Relaxed structures from a DFT study of a Ge vacancy near the interface of pseudomorphic Si0.5Ge0.5 on Si(001)

They can include metastable forms and reference structures, such as a clean host or a free molecule. Learned potentials proposed many of the starting structures, and made any amorphous part.

A periodic cell (Ge59Si180, charge -1, net moment 1 μB), relaxed in r2SCAN:
239
Lattice="12.174 0 0 0 12.174 0 0 0 33.1968" pbc="T T T"
Ge 7.908 0.597 0.706
Si 11.587 1.817 0.69
Si 3.043 3.024 0.744
Si 6.673 4.267 0.684
Ge 10.344 5.471 0.68
Ge 1.832 6.672 0.73
Si 5.463 7.967 0.7
Ge 9.115 9.163 0.714
Ge 0.626 10.313 0.714
Si 4.267 11.575 0.739
Ge 0.022 0.021 2.128
Si 3.652 1.21 2.127
Ge 7.25 2.456 2.123
Ge 10.992 3.627 2.113
Si 2.414 4.818 2.126
Ge 6.073 6.111 2.064
Ge 9.785 7.317 2.14
Si 1.226 8.499 2.139
Si 4.894 9.766 2.11
Si 8.479 10.962 2.139
Si 1.861 0.616 3.53
Si 5.446 1.795 3.532
Ge 9.123 3.046 3.539
Si 0.622 4.258 3.531
Ge 4.231 5.476 3.513
Ge 7.898 6.731 3.534
Si 11.631 7.883 3.531
Ge 3.058 9.153 3.52
Si 6.683 10.363 3.527
Ge 10.314 11.556 3.523
Si 6.081 0 4.915
Si 0.017 6.065 4.895
Si 3.651 7.309 4.909
Si 7.289 8.56 4.91
Ge 10.985 9.701 4.925
Si 2.464 11.005 4.919
Ge 9.72 1.213 5.005
Ge 1.223 2.431 4.956
Ge 4.867 3.623 4.96
Ge 8.491 4.882 4.978
Si 7.848 0.619 6.348
Ge 1.843 6.662 6.306
Ge 5.481 7.893 6.301
Ge 9.115 9.094 6.349
Ge 0.64 10.42 6.346
Si 4.268 11.595 6.289
Si 11.57 1.823 6.384
Si 3.04 3.057 6.375
Si 6.689 4.223 6.377
Ge 10.384 5.495 6.359
Si 7.272 2.416 7.742
Si 10.977 3.64 7.725
Si 2.467 4.862 7.745
Ge 1.197 8.514 7.734
Ge 4.864 9.768 7.702
Si 0.003 0.045 7.792
Ge 3.66 1.214 7.753
Ge 6.081 6.048 7.785
Si 9.721 7.29 7.79
Ge 8.537 10.992 7.752
Ge 9.14 3.02 9.108
Ge 0.616 4.277 9.129
Si 1.819 0.622 9.163
Si 5.487 1.86 9.164
Si 4.238 5.426 9.177
Si 7.922 6.697 9.158
Ge 11.535 7.925 9.21
Ge 3.045 9.117 9.152
Ge 6.684 10.371 9.183
Si 10.377 11.559 9.159
Si 1.238 2.459 10.522
Si 2.427 10.961 10.487
Ge 6.094 0.069 10.616
Ge 9.751 1.183 10.588
Si 4.806 3.609 10.567
Ge 8.506 4.864 10.552
Si 0.034 6.087 10.578
Ge 3.665 7.255 10.597
Ge 7.326 8.512 10.6
Si 10.947 9.79 10.586
Si 7.938 0.62 12.04
Ge 11.658 1.787 11.985
Si 2.99 3.001 11.969
Ge 6.637 4.205 11.975
Ge 10.376 5.48 11.969
Si 1.822 6.638 11.989
Si 5.49 7.901 11.991
Si 9.161 9.207 11.983
Ge 0.646 10.42 11.956
Ge 4.161 11.619 11.966
Ge 1.273 8.52 13.345
Si 0.514 0.154 13.42
Si 3.121 1.09 13.369
Si 7.176 2.37 13.405
Ge 10.93 3.615 13.419
Si 2.392 4.815 13.369
Ge 6.04 6.078 13.42
Ge 9.719 7.347 13.377
Ge 4.912 9.765 13.353
Si 8.73 11.041 13.386
Ge 5.179 1.746 14.738
Si 10.663 11.649 14.726
Si 9.024 3.015 14.77
Si 0.649 4.116 14.799
Si 4.172 5.471 14.792
Si 7.91 6.666 14.784
Ge 11.595 7.931 14.802
Ge 3.051 9.245 14.847
Ge 6.816 10.429 14.756
Ge 9.774 1.206 16.148
Ge 1.319 2.148 16.101
Si 8.504 4.848 16.149
Ge 2.318 11.306 16.087
Si 6.032 0.013 16.18
Si 4.796 3.655 16.162
Ge 0.036 5.998 16.17
Si 3.632 7.315 16.172
Ge 7.327 8.513 16.174
Si 11.017 9.807 16.174
Si 7.887 0.603 17.514
Si 6.664 4.248 17.498
Si 10.325 5.446 17.536
Si 5.452 7.905 17.543
Si 9.184 9.164 17.529
Si 4.225 11.561 17.547
Si 11.604 1.84 17.56
Si 3.019 3.031 17.561
Si 1.847 6.695 17.57
Si 0.644 10.383 17.561
Si 12.154 0.004 18.927
Si 3.674 1.222 18.92
Si 7.303 2.438 18.881
Si 10.955 3.647 18.916
Si 2.437 4.862 18.922
Si 6.079 6.074 18.887
Si 9.757 7.308 18.878
Si 1.218 8.533 18.906
Si 4.848 9.738 18.9
Si 8.507 10.962 18.894
Si 7.916 6.698 20.237
Si 1.827 0.613 20.266
Si 5.492 1.83 20.273
Si 9.122 3.043 20.262
Si 0.604 4.268 20.276
Si 4.266 5.473 20.273
Si 11.57 7.908 20.263
Si 3.039 9.128 20.276
Si 6.685 10.338 20.256
Si 10.327 11.572 20.274
Si 9.724 1.221 21.635
Si 1.216 2.436 21.63
Si 4.879 3.653 21.637
Si 8.52 4.877 21.617
Si -0.001 6.09 21.637
Si 3.655 7.302 21.632
Si 7.303 8.515 21.618
Si 10.945 9.736 21.622
Si 2.431 10.96 21.63
Si 6.092 12.169 21.625
Si 7.908 0.605 22.998
Si 11.56 1.828 22.989
Si 3.044 3.046 22.99
Si 6.701 4.269 22.994
Si 10.343 5.479 22.99
Si 1.827 6.696 22.994
Si 5.481 7.912 22.989
Si 9.126 9.123 22.989
Si 0.6 10.348 22.985
Si 4.261 11.566 22.987
Si 3.652 1.219 24.35
Si 4.871 9.74 24.348
Si 12.167 0 24.351
Si 7.304 2.436 24.354
Si 10.953 3.653 24.353
Si 2.435 4.87 24.355
Si 6.088 6.09 24.358
Si 9.736 7.302 24.356
Si 1.213 8.524 24.351
Si 8.52 10.951 24.354
Si 1.823 0.612 25.709
Si 5.476 1.828 25.713
Si 9.13 3.041 25.718
Si 0.606 4.264 25.714
Si 4.26 5.478 25.716
Si 7.913 6.694 25.721
Si 11.563 7.914 25.716
Si 3.042 9.133 25.709
Si 6.694 10.345 25.715
Si 10.345 11.563 25.717
Si 6.085 0 27.073
Si 9.738 1.215 27.081
Si 1.216 2.438 27.075
Si 4.87 3.651 27.078
Si 8.521 4.865 27.082
Si 12.172 6.089 27.08
Si 3.647 7.306 27.073
Si 7.302 8.52 27.08
Si 10.954 9.739 27.081
Si 2.434 10.96 27.07
Si 7.907 0.607 28.439
Si 11.568 1.826 28.439
Si 3.043 3.046 28.438
Si 6.695 4.255 28.444
Si 10.347 5.476 28.443
Si 1.825 6.7 28.441
Si 5.473 7.907 28.434
Si 9.125 9.132 28.443
Si 0.612 10.353 28.434
Si 4.258 11.567 28.434
Si 0.011 0.003 29.802
Si 3.649 1.218 29.799
Si 7.298 2.427 29.809
Si 10.96 3.649 29.805
Si 2.439 4.874 29.802
Si 6.078 6.082 29.801
Si 9.73 7.302 29.803
Si 1.218 8.532 29.8
Si 4.867 9.736 29.789
Si 8.518 10.961 29.805
Si 1.836 0.606 31.176
Si 5.465 1.827 31.172
Si 9.131 3.036 31.163
Si 0.62 4.254 31.163
Si 4.259 5.48 31.176
Si 7.898 6.695 31.164
Si 11.561 7.918 31.152
Si 3.048 9.135 31.163
Si 6.683 10.349 31.157
Si 10.355 11.572 31.154
Si 9.766 1.219 32.527
Si 1.235 2.434 32.542
Si 4.846 3.648 32.546
Si 8.486 4.854 32.512
Si 0.007 6.09 32.495
Si 3.667 7.32 32.53
Si 7.278 8.524 32.52
Si 10.955 9.746 32.506
Si 2.472 10.959 32.538
Si 6.056 12.165 32.523

A periodic cell (Ge59Si180), relaxed in r2SCAN:
239
Lattice="12.174 0 0 0 12.174 0 0 0 33.1968" pbc="T T T"
Ge 7.907 0.597 0.703
Si 11.587 1.817 0.688
Si 3.042 3.024 0.743
Si 6.672 4.266 0.682
Ge 10.344 5.471 0.678
Ge 1.831 6.672 0.728
Si 5.463 7.967 0.698
Ge 9.115 9.164 0.711
Ge 0.626 10.313 0.713
Si 4.267 11.575 0.738
Ge 0.023 0.021 2.124
Si 3.651 1.21 2.124
Ge 7.248 2.455 2.119
Ge 10.992 3.628 2.11
Si 2.412 4.819 2.123
Ge 6.072 6.111 2.06
Ge 9.785 7.318 2.135
Si 1.226 8.499 2.136
Si 4.893 9.765 2.106
Si 8.479 10.962 2.136
Si 1.861 0.615 3.526
Si 5.444 1.795 3.527
Ge 9.123 3.045 3.533
Si 0.621 4.258 3.527
Ge 4.23 5.476 3.507
Ge 7.897 6.731 3.527
Si 11.631 7.883 3.526
Ge 3.058 9.152 3.516
Si 6.682 10.363 3.521
Ge 10.315 11.556 3.518
Si 6.08 0 4.907
Si 0.015 6.066 4.892
Si 3.651 7.308 4.904
Si 7.288 8.559 4.903
Ge 10.985 9.701 4.917
Si 2.464 11.003 4.914
Ge 9.721 1.213 4.997
Ge 1.222 2.431 4.95
Ge 4.865 3.623 4.952
Ge 8.49 4.881 4.969
Si 7.847 0.618 6.335
Ge 1.842 6.661 6.3
Ge 5.482 7.892 6.295
Ge 9.115 9.089 6.338
Ge 0.639 10.419 6.338
Si 4.268 11.592 6.283
Si 11.569 1.824 6.377
Si 3.038 3.058 6.368
Si 6.687 4.225 6.366
Ge 10.381 5.494 6.352
Ge 3.66 1.214 7.742
Si 7.272 2.418 7.725
Si 10.977 3.642 7.719
Si 2.468 4.862 7.739
Ge 1.196 8.513 7.727
Ge 4.862 9.765 7.695
Ge 8.533 10.989 7.733
Si 0.001 0.044 7.781
Ge 6.084 6.048 7.778
Si 9.716 7.287 7.783
Si 1.818 0.621 9.15
Si 5.49 1.862 9.145
Ge 9.135 3.023 9.095
Ge 0.617 4.279 9.124
Ge 3.043 9.114 9.147
Si 10.371 11.555 9.139
Si 4.241 5.43 9.167
Si 7.92 6.696 9.158
Ge 11.532 7.918 9.197
Ge 6.688 10.366 9.17
Si 1.241 2.457 10.511
Si 4.819 3.612 10.548
Ge 8.511 4.862 10.549
Si 2.424 10.962 10.476
Ge 6.102 0.072 10.591
Ge 9.739 1.177 10.563
Si 0.035 6.089 10.576
Ge 3.664 7.253 10.594
Ge 7.319 8.512 10.599
Si 10.93 9.783 10.563
Si 3.004 3.009 11.944
Ge 0.629 10.405 11.923
Ge 4.171 11.627 11.937
Si 7.936 0.619 12.027
Ge 11.644 1.783 11.953
Ge 6.639 4.21 11.969
Ge 10.383 5.473 11.968
Si 1.824 6.637 11.991
Si 5.481 7.905 11.992
Si 9.158 9.198 11.978
Si 3.167 1.11 13.338
Ge 1.256 8.527 13.339
Ge 4.909 9.789 13.344
Si 0.458 0.13 13.376
Si 7.189 2.375 13.393
Ge 10.935 3.592 13.412
Si 2.407 4.806 13.365
Ge 6.04 6.083 13.417
Ge 9.717 7.336 13.374
Si 8.714 11.033 13.373
Ge 5.195 1.774 14.727
Si 10.645 11.62 14.712
Si 9.031 3.007 14.769
Si 0.682 4.024 14.776
Si 4.163 5.514 14.79
Si 7.909 6.665 14.784
Ge 11.603 7.883 14.801
Ge 3.017 9.334 14.819
Ge 6.809 10.436 14.756
Ge 9.771 1.185 16.141
Si 8.508 4.843 16.146
Si 6.04 0.036 16.173
Ge 1.353 2.073 16.2
Si 4.803 3.685 16.158
Ge 0.058 5.93 16.172
Si 3.611 7.379 16.173
Ge 7.323 8.517 16.17
Si 11.009 9.775 16.165
Ge 2.297 11.368 16.206
Si 7.889 0.603 17.521
Si 6.67 4.255 17.501
Si 10.329 5.432 17.535
Si 5.447 7.92 17.54
Si 9.178 9.158 17.532
Si 11.581 1.8 17.586
Si 3.066 3.029 17.589
Si 1.847 6.695 17.565
Si 0.594 10.386 17.589
Si 4.258 11.603 17.58
Si 7.307 2.441 18.886
Si 10.963 3.643 18.921
Si 2.438 4.868 18.928
Si 6.077 6.082 18.884
Si 9.76 7.302 18.875
Si 1.219 8.528 18.911
Si 4.844 9.74 18.908
Si 8.505 10.959 18.898
Si 3.698 1.236 18.97
Si 12.132 12.167 18.975
Si 7.917 6.699 20.235
Si 1.828 0.614 20.283
Si 5.517 1.839 20.306
Si 9.127 3.039 20.267
Si 0.608 4.268 20.282
Si 4.272 5.472 20.276
Si 11.564 7.912 20.266
Si 3.036 9.13 20.282
Si 6.684 10.343 20.262
Si 10.304 11.564 20.306
Si 1.217 2.439 21.642
Si 8.523 4.879 21.617
Si 0.001 6.093 21.639
Si 3.654 7.301 21.635
Si 7.303 8.514 21.619
Si 10.94 9.73 21.638
Si 2.43 10.959 21.642
Si 6.099 12.168 21.643
Si 9.718 1.224 21.653
Si 4.885 3.662 21.653
Si 7.908 0.605 23.018
Si 11.56 1.83 22.998
Si 3.047 3.048 22.998
Si 6.709 4.273 23.003
Si 10.344 5.482 22.991
Si 1.828 6.697 22.998
Si 5.482 7.91 22.991
Si 9.12 9.12 22.998
Si 0.598 10.348 22.994
Si 4.262 11.566 22.996
Si 12.168 0.001 24.357
Si 3.653 1.22 24.357
Si 7.303 2.44 24.365
Si 10.953 3.657 24.357
Si 2.435 4.872 24.36
Si 6.091 6.093 24.364
Si 9.734 7.3 24.362
Si 1.214 8.524 24.357
Si 4.872 9.738 24.353
Si 8.522 10.949 24.365
Si 1.824 0.613 25.714
Si 5.475 1.83 25.721
Si 9.131 3.043 25.724
Si 0.606 4.266 25.718
Si 4.261 5.479 25.72
Si 7.914 6.695 25.729
Si 11.563 7.914 25.72
Si 3.043 9.132 25.713
Si 6.693 10.344 25.721
Si 10.347 11.563 25.724
Si 6.085 0.001 27.077
Si 9.739 1.217 27.085
Si 1.216 2.44 27.078
Si 4.869 3.653 27.083
Si 8.521 4.866 27.088
Si 12.172 6.09 27.084
Si 3.648 7.306 27.076
Si 7.303 8.521 27.086
Si 10.956 9.739 27.086
Si 2.435 10.96 27.073
Si 7.908 0.608 28.442
Si 11.569 1.828 28.442
Si 3.042 3.047 28.441
Si 6.694 4.256 28.448
Si 10.347 5.478 28.447
Si 1.826 6.701 28.444
Si 5.473 7.908 28.438
Si 9.127 9.133 28.447
Si 0.613 10.353 28.437
Si 4.258 11.567 28.437
Si 0.012 0.004 29.803
Si 3.649 1.219 29.801
Si 7.298 2.428 29.811
Si 10.96 3.65 29.807
Si 2.438 4.875 29.804
Si 6.078 6.082 29.803
Si 9.73 7.303 29.805
Si 1.219 8.532 29.802
Si 4.867 9.736 29.791
Si 8.518 10.962 29.807
Si 1.836 0.607 31.176
Si 5.464 1.828 31.172
Si 9.131 3.036 31.163
Si 0.62 4.255 31.163
Si 4.258 5.48 31.177
Si 7.898 6.696 31.164
Si 11.562 7.919 31.153
Si 3.049 9.135 31.163
Si 6.683 10.35 31.157
Si 10.356 11.573 31.155
Si 9.766 1.22 32.526
Si 1.235 2.435 32.541
Si 4.845 3.648 32.545
Si 8.486 4.855 32.511
Si 0.006 6.091 32.495
Si 3.667 7.32 32.529
Si 7.278 8.524 32.519
Si 10.956 9.747 32.505
Si 2.472 10.959 32.537
Si 6.056 12.166 32.522

A periodic cell (Ge59Si180, charge +1, net moment 1 μB), relaxed in r2SCAN:
239
Lattice="12.174 0 0 0 12.174 0 0 0 33.1968" pbc="T T T"
Ge 7.91 0.597 0.701
Si 11.591 1.818 0.685
Si 3.045 3.024 0.741
Si 6.675 4.266 0.679
Ge 10.346 5.471 0.674
Ge 1.834 6.673 0.725
Si 5.465 7.967 0.696
Ge 9.118 9.164 0.708
Ge 0.629 10.313 0.709
Si 4.269 11.575 0.736
Ge 0.026 0.022 2.122
Si 3.653 1.211 2.123
Ge 7.25 2.456 2.118
Ge 10.995 3.63 2.109
Si 2.414 4.821 2.121
Ge 6.074 6.112 2.059
Ge 9.786 7.319 2.134
Si 1.228 8.5 2.134
Si 4.895 9.766 2.106
Si 8.481 10.963 2.136
Si 1.864 0.615 3.524
Si 5.448 1.795 3.527
Ge 9.127 3.045 3.531
Si 0.625 4.259 3.527
Ge 4.234 5.477 3.507
Ge 7.901 6.73 3.527
Si 11.633 7.882 3.524
Ge 3.06 9.151 3.515
Si 6.685 10.362 3.521
Ge 10.318 11.558 3.515
Si 6.082 0 4.909
Si 0.018 6.067 4.894
Si 3.651 7.308 4.906
Si 7.288 8.558 4.906
Ge 10.987 9.702 4.916
Si 2.466 11.003 4.914
Ge 9.724 1.214 4.999
Ge 1.224 2.431 4.95
Ge 4.866 3.624 4.954
Ge 8.492 4.881 4.972
Si 7.851 0.619 6.338
Ge 1.845 6.661 6.305
Ge 5.483 7.891 6.298
Ge 9.119 9.09 6.338
Ge 0.641 10.418 6.338
Si 4.271 11.592 6.284
Si 11.574 1.823 6.379
Si 3.04 3.057 6.369
Si 6.689 4.224 6.369
Ge 10.384 5.491 6.355
Ge 3.661 1.214 7.746
Si 7.273 2.418 7.731
Si 10.98 3.64 7.724
Si 2.467 4.86 7.745
Ge 1.198 8.515 7.732
Ge 4.862 9.767 7.7
Ge 8.535 10.989 7.738
Si 0.004 0.042 7.784
Ge 6.083 6.048 7.782
Si 9.717 7.288 7.785
Ge 9.138 3.022 9.1
Ge 0.619 4.275 9.133
Si 10.377 11.553 9.143
Si 1.821 0.62 9.154
Si 5.489 1.861 9.15
Si 4.241 5.428 9.172
Si 7.922 6.696 9.158
Ge 11.536 7.917 9.2
Ge 3.045 9.116 9.154
Ge 6.689 10.366 9.174
Si 1.243 2.451 10.521
Ge 8.512 4.862 10.55
Si 2.424 10.965 10.487
Ge 6.103 0.073 10.596
Ge 9.741 1.175 10.568
Si 4.819 3.611 10.556
Si 0.035 6.088 10.58
Ge 3.664 7.254 10.598
Ge 7.319 8.511 10.599
Si 10.93 9.781 10.569
Ge 0.63 10.4 11.931
Ge 4.173 11.624 11.949
Si 7.937 0.618 12.03
Ge 11.647 1.782 11.965
Si 3.004 3.01 11.955
Ge 6.643 4.212 11.971
Ge 10.383 5.474 11.969
Si 1.826 6.637 11.991
Si 5.484 7.903 11.992
Si 9.157 9.195 11.979
Ge 1.256 8.522 13.343
Ge 4.913 9.784 13.347
Si 0.431 0.115 13.393
Si 3.195 1.118 13.358
Si 7.2 2.379 13.391
Ge 10.934 3.596 13.413
Si 2.408 4.81 13.367
Ge 6.042 6.084 13.418
Ge 9.715 7.335 13.375
Si 8.706 11.029 13.373
Ge 5.216 1.781 14.73
Si 10.626 11.614 14.717
Si 9.036 3.01 14.771
Si 0.679 4.039 14.775
Si 4.168 5.513 14.789
Si 7.91 6.665 14.785
Ge 11.6 7.885 14.8
Ge 3.023 9.321 14.818
Ge 6.809 10.432 14.758
Ge 9.768 1.187 16.14
Si 8.51 4.845 16.146
Si 6.047 0.036 16.171
Ge 1.351 2.09 16.184
Si 4.811 3.689 16.156
Ge 0.054 5.938 16.173
Si 3.615 7.373 16.173
Ge 7.323 8.515 16.169
Si 11.002 9.773 16.164
Ge 2.303 11.353 16.191
Si 7.891 0.604 17.522
Si 6.675 4.257 17.502
Si 10.329 5.434 17.534
Si 5.45 7.92 17.539
Si 9.176 9.155 17.533
Si 11.584 1.8 17.576
Si 3.072 3.03 17.579
Si 1.848 6.697 17.561
Si 0.592 10.386 17.579
Si 4.262 11.606 17.57
Si 7.307 2.442 18.884
Si 10.965 3.644 18.915
Si 2.437 4.868 18.921
Si 6.079 6.083 18.883
Si 9.759 7.303 18.875
Si 1.222 8.531 18.905
Si 4.844 9.741 18.902
Si 8.507 10.959 18.896
Si 3.695 1.237 18.962
Si 12.136 12.169 18.967
Si 7.918 6.7 20.235
Si 1.829 0.615 20.279
Si 5.517 1.839 20.3
Si 9.13 3.038 20.262
Si 0.609 4.267 20.277
Si 4.273 5.472 20.271
Si 11.566 7.914 20.261
Si 3.037 9.133 20.277
Si 6.684 10.346 20.258
Si 10.308 11.566 20.3
Si 9.72 1.224 21.649
Si 1.218 2.439 21.638
Si 4.884 3.662 21.648
Si 8.524 4.88 21.613
Si 0.002 6.095 21.634
Si 3.654 7.302 21.629
Si 7.302 8.516 21.615
Si 10.942 9.732 21.634
Si 2.431 10.961 21.639
Si 6.098 12.169 21.639
Si 7.91 0.607 23.014
Si 11.561 1.831 22.995
Si 3.048 3.049 22.995
Si 6.71 4.273 22.998
Si 10.346 5.484 22.987
Si 1.829 6.698 22.994
Si 5.482 7.911 22.987
Si 9.121 9.123 22.994
Si 0.6 10.349 22.991
Si 4.263 11.567 22.993
Si 4.872 9.739 24.35
Si 12.168 0.003 24.355
Si 3.653 1.221 24.354
Si 7.303 2.441 24.361
Si 10.954 3.659 24.354
Si 2.436 4.873 24.357
Si 6.091 6.093 24.36
Si 9.734 7.302 24.358
Si 1.215 8.525 24.353
Si 8.522 10.951 24.362
Si 1.825 0.614 25.712
Si 5.477 1.831 25.718
Si 9.133 3.045 25.72
Si 0.608 4.268 25.716
Si 4.263 5.48 25.717
Si 7.915 6.696 25.725
Si 11.564 7.915 25.717
Si 3.045 9.133 25.711
Si 6.695 10.345 25.718
Si 10.348 11.564 25.721
Si 6.086 0.002 27.074
Si 9.74 1.219 27.082
Si 1.217 2.441 27.075
Si 4.87 3.654 27.08
Si 8.521 4.867 27.085
Si 12.172 6.092 27.081
Si 3.649 7.307 27.074
Si 7.303 8.523 27.083
Si 10.956 9.741 27.083
Si 2.436 10.962 27.07
Si 7.91 0.609 28.439
Si 11.571 1.829 28.439
Si 3.044 3.048 28.439
Si 6.696 4.257 28.445
Si 10.349 5.478 28.444
Si 1.827 6.702 28.441
Si 5.475 7.909 28.436
Si 9.128 9.134 28.444
Si 0.615 10.354 28.435
Si 4.26 11.568 28.434
Si 0.014 0.006 29.801
Si 3.65 1.22 29.798
Si 7.299 2.429 29.808
Si 10.961 3.652 29.804
Si 2.439 4.876 29.801
Si 6.08 6.084 29.8
Si 9.732 7.305 29.803
Si 1.22 8.534 29.799
Si 4.868 9.738 29.789
Si 8.52 10.964 29.804
Si 1.839 0.607 31.174
Si 5.467 1.829 31.17
Si 9.133 3.037 31.16
Si 0.622 4.255 31.161
Si 4.26 5.481 31.174
Si 7.9 6.697 31.162
Si 11.563 7.92 31.15
Si 3.051 9.136 31.16
Si 6.686 10.351 31.155
Si 10.358 11.574 31.152
Si 9.768 1.222 32.525
Si 1.238 2.436 32.538
Si 4.846 3.649 32.543
Si 8.487 4.856 32.508
Si 0.008 6.092 32.492
Si 3.668 7.321 32.526
Si 7.279 8.525 32.517
Si 10.958 9.749 32.503
Si 2.474 10.96 32.535
Si 6.057 12.167 32.52
